Relaxed surfaces of YPaAs2 (P4/nmm)

Miller indices refer to the conventional cell with roughly a = 4.1 Å, c = 11.6 Å. A slab's termination, or an adsorbate's site, needn't be the most stable one. Unless it was free, the lattice is the bulk crystal's, which may come from another functional.

A (001) slab (8 As, 4 Pa and 4 Y atoms), relaxed in RPBE:
16
Lattice="4.1299 0 0 0 4.1299 0 0 0 35.9946" pbc="T T F"
As 3.097 3.097 7.711
Y 1.032 1.032 7.878
As 1.032 1.032 10.687
Pa 3.097 3.097 10.69
Pa 1.032 1.032 13.606
As 3.097 3.097 13.642
As 1.032 1.032 16.506
Y 3.097 3.097 16.569
Y 1.032 1.032 19.425
As 3.097 3.097 19.489
As 1.032 1.032 22.353
Pa 3.097 3.097 22.388
Pa 1.032 1.032 25.304
As 3.097 3.097 25.307
Y 3.097 3.097 28.116
As 1.032 1.032 28.283

A (001) slab with H added as an adsorbate (32 As, 1 H, 16 Pa and 16 Y atoms), relaxed in RPBE with the first 32 atoms held:
65
Lattice="8.2598 0 0 0 8.2598 0 0 0 35.9946" pbc="T T F"
As 3.097 3.097 6.461
As 7.227 3.097 6.461
As 3.097 7.227 6.461
As 7.227 7.227 6.461
Y 1.032 1.032 6.628
Y 5.162 1.032 6.628
Y 1.032 5.162 6.628
Y 5.162 5.162 6.628
As 1.032 1.032 9.437
As 5.162 1.032 9.437
Pa 3.097 3.097 9.44
Pa 7.227 3.097 9.44
As 1.032 5.162 9.437
As 5.162 5.162 9.437
Pa 3.097 7.227 9.44
Pa 7.227 7.227 9.44
Pa 1.032 1.032 12.356
Pa 5.162 1.032 12.356
As 3.097 3.097 12.392
As 7.227 3.097 12.392
Pa 1.032 5.162 12.356
Pa 5.162 5.162 12.356
As 3.097 7.227 12.392
As 7.227 7.227 12.392
As 1.032 1.032 15.256
As 5.162 1.032 15.256
Y 3.097 3.097 15.319
Y 7.227 3.097 15.319
As 1.032 5.162 15.256
As 5.162 5.162 15.256
Y 3.097 7.227 15.319
Y 7.227 7.227 15.319
Y 1.037 1.032 18.173
Y 5.158 1.032 18.173
As 3.097 3.099 18.245
As 7.227 3.098 18.229
Y 1.036 5.162 18.182
Y 5.159 5.162 18.182
As 3.097 7.226 18.245
As 7.227 7.227 18.229
As 1.031 1.032 21.085
As 5.164 1.032 21.085
Pa 7.227 3.103 21.121
As 1.035 5.162 21.112
As 5.159 5.162 21.112
Pa 7.227 7.222 21.121
Pa 3.097 3.097 21.155
Pa 3.097 7.228 21.155
Pa 1.031 1.032 24.026
Pa 5.164 1.032 24.026
As 7.227 3.111 24.031
As 7.227 7.214 24.031
As 3.097 3.094 24.128
Pa 1.052 5.162 24.07
Pa 5.142 5.162 24.07
As 3.097 7.231 24.128
Y 7.227 3.177 26.845
Y 7.227 7.148 26.845
As 0.863 1.032 26.873
As 5.332 1.032 26.873
Y 3.097 2.914 27.036
As 1.099 5.162 27.03
As 5.096 5.162 27.03
Y 3.097 7.411 27.036
H 3.097 1.032 28.249

A (001) slab with H added as an adsorbate (32 As, 1 H, 16 Pa and 16 Y atoms), relaxed in RPBE with the first 32 atoms held:
65
Lattice="8.2598 0 0 0 8.2598 0 0 0 35.9946" pbc="T T F"
As 3.097 3.097 6.461
As 7.227 3.097 6.461
As 3.097 7.227 6.461
As 7.227 7.227 6.461
Y 1.032 1.032 6.628
Y 5.162 1.032 6.628
Y 1.032 5.162 6.628
Y 5.162 5.162 6.628
As 1.032 1.032 9.437
As 5.162 1.032 9.437
Pa 3.097 3.097 9.44
Pa 7.227 3.097 9.44
As 1.032 5.162 9.437
As 5.162 5.162 9.437
Pa 3.097 7.227 9.44
Pa 7.227 7.227 9.44
Pa 1.032 1.032 12.356
Pa 5.162 1.032 12.356
As 3.097 3.097 12.392
As 7.227 3.097 12.392
Pa 1.032 5.162 12.356
Pa 5.162 5.162 12.356
As 3.097 7.227 12.392
As 7.227 7.227 12.392
As 1.032 1.032 15.256
As 5.162 1.032 15.256
Y 3.097 3.097 15.319
Y 7.227 3.097 15.319
As 1.032 5.162 15.256
As 5.162 5.162 15.256
Y 3.097 7.227 15.319
Y 7.227 7.227 15.319
Y 1.034 1.032 18.17
Y 5.163 1.032 18.179
As 3.098 3.097 18.238
As 7.228 3.097 18.236
Y 1.033 5.162 18.176
Y 5.163 5.162 18.174
As 3.098 7.227 18.238
As 7.228 7.227 18.236
As 1.035 1.032 21.09
As 5.159 1.032 21.112
Pa 3.096 3.1 21.137
Pa 7.226 3.097 21.135
As 1.03 5.162 21.101
As 5.163 5.162 21.102
Pa 3.096 7.224 21.137
Pa 7.226 7.228 21.135
Pa 1.012 1.032 24.019
As 3.091 3.097 24.049
As 7.225 3.102 24.042
Pa 5.162 5.162 24.048
As 3.091 7.228 24.049
As 7.225 7.223 24.042
Pa 5.159 1.032 24.074
Pa 1.035 5.162 24.052
Y 7.233 3.106 26.837
Y 7.233 7.219 26.837
Y 3.168 3.162 26.852
Y 3.168 7.162 26.852
As 1.174 1.032 27.048
As 1.051 5.162 27.046
As 5.172 1.032 27.052
As 5.22 5.162 27.067
H 8.073 1.032 27.962

A (001) slab with H added as an adsorbate (32 As, 1 H, 16 Pa and 16 Y atoms), relaxed in RPBE with the first 32 atoms held:
65
Lattice="8.2598 0 0 0 8.2598 0 0 0 35.9946" pbc="T T F"
As 3.097 3.097 6.461
As 7.227 3.097 6.461
As 3.097 7.227 6.461
As 7.227 7.227 6.461
Y 1.032 1.032 6.628
Y 5.162 1.032 6.628
Y 1.032 5.162 6.628
Y 5.162 5.162 6.628
As 1.032 1.032 9.437
As 5.162 1.032 9.437
Pa 3.097 3.097 9.44
Pa 7.227 3.097 9.44
As 1.032 5.162 9.437
As 5.162 5.162 9.437
Pa 3.097 7.227 9.44
Pa 7.227 7.227 9.44
Pa 1.032 1.032 12.356
Pa 5.162 1.032 12.356
As 3.097 3.097 12.392
As 7.227 3.097 12.392
Pa 1.032 5.162 12.356
Pa 5.162 5.162 12.356
As 3.097 7.227 12.392
As 7.227 7.227 12.392
As 1.032 1.032 15.256
As 5.162 1.032 15.256
Y 3.097 3.097 15.319
Y 7.227 3.097 15.319
As 1.032 5.162 15.256
As 5.162 5.162 15.256
Y 3.097 7.227 15.319
Y 7.227 7.227 15.319
Y 1.034 1.034 18.177
Y 5.161 1.034 18.177
As 3.097 3.097 18.241
As 7.227 3.097 18.237
Y 1.034 5.161 18.177
Y 5.161 5.161 18.177
As 3.097 7.227 18.237
As 7.227 7.227 18.234
As 1.033 1.033 21.1
As 5.162 1.033 21.1
Pa 3.097 3.097 21.149
Pa 7.227 3.097 21.138
As 1.033 5.162 21.1
As 5.162 5.162 21.1
Pa 3.097 7.227 21.138
Pa 7.227 7.227 21.13
Pa 1.041 1.041 24.052
Pa 5.154 1.041 24.052
As 3.097 3.097 24.137
As 7.227 3.097 24.07
Pa 1.041 5.154 24.052
Pa 5.154 5.154 24.052
As 3.097 7.227 24.07
As 7.227 7.227 24.052
Y 7.227 3.097 26.898
Y 3.097 7.227 26.898
Y 7.227 7.227 26.883
As 1.013 1.013 26.97
As 5.181 1.013 26.97
As 1.013 5.181 26.97
As 5.181 5.181 26.97
Y 3.097 3.097 27.256
H 3.097 3.097 29.258

A (001) slab with CO added as an adsorbate (32 As, 1 C, 1 O, 16 Pa and 16 Y atoms), relaxed in RPBE with the first 32 atoms held:
66
Lattice="8.2598 0 0 0 8.2598 0 0 0 35.9946" pbc="T T F"
As 3.097 3.097 6.461
As 7.227 3.097 6.461
As 3.097 7.227 6.461
As 7.227 7.227 6.461
Y 1.032 1.032 6.628
Y 5.162 1.032 6.628
Y 1.032 5.162 6.628
Y 5.162 5.162 6.628
As 1.032 1.032 9.437
As 5.162 1.032 9.437
Pa 3.097 3.097 9.44
Pa 7.227 3.097 9.44
As 1.032 5.162 9.437
As 5.162 5.162 9.437
Pa 3.097 7.227 9.44
Pa 7.227 7.227 9.44
Pa 1.032 1.032 12.356
Pa 5.162 1.032 12.356
As 3.097 3.097 12.392
As 7.227 3.097 12.392
Pa 1.032 5.162 12.356
Pa 5.162 5.162 12.356
As 3.097 7.227 12.392
As 7.227 7.227 12.392
As 1.032 1.032 15.256
As 5.162 1.032 15.256
Y 3.097 3.097 15.319
Y 7.227 3.097 15.319
As 1.032 5.162 15.256
As 5.162 5.162 15.256
Y 3.097 7.227 15.319
Y 7.227 7.227 15.319
Y 1.032 1.03 18.176
Y 5.162 1.03 18.176
As 3.097 3.095 18.237
As 7.227 3.095 18.238
Y 1.032 5.16 18.176
Y 5.163 5.16 18.176
As 3.097 7.225 18.238
As 7.227 7.225 18.238
As 1.032 1.029 21.105
As 5.163 1.029 21.105
Pa 3.097 3.094 21.134
Pa 7.227 3.094 21.137
As 1.032 5.16 21.105
As 5.163 5.16 21.105
Pa 3.097 7.224 21.137
Pa 7.227 7.224 21.137
As 3.097 3.094 24.049
Pa 1.037 1.034 24.058
Pa 5.158 1.034 24.058
As 7.227 3.094 24.058
Pa 1.037 5.155 24.059
Pa 5.158 5.155 24.059
As 3.097 7.224 24.058
As 7.227 7.224 24.055
Y 3.097 3.094 26.91
Y 7.227 3.094 26.871
Y 3.097 7.224 26.871
Y 7.227 7.223 26.871
As 1.024 1.021 27.027
As 5.171 1.021 27.027
As 1.025 5.167 27.027
As 5.17 5.167 27.027
C 3.097 3.065 29.467
O 3.097 3.048 30.614
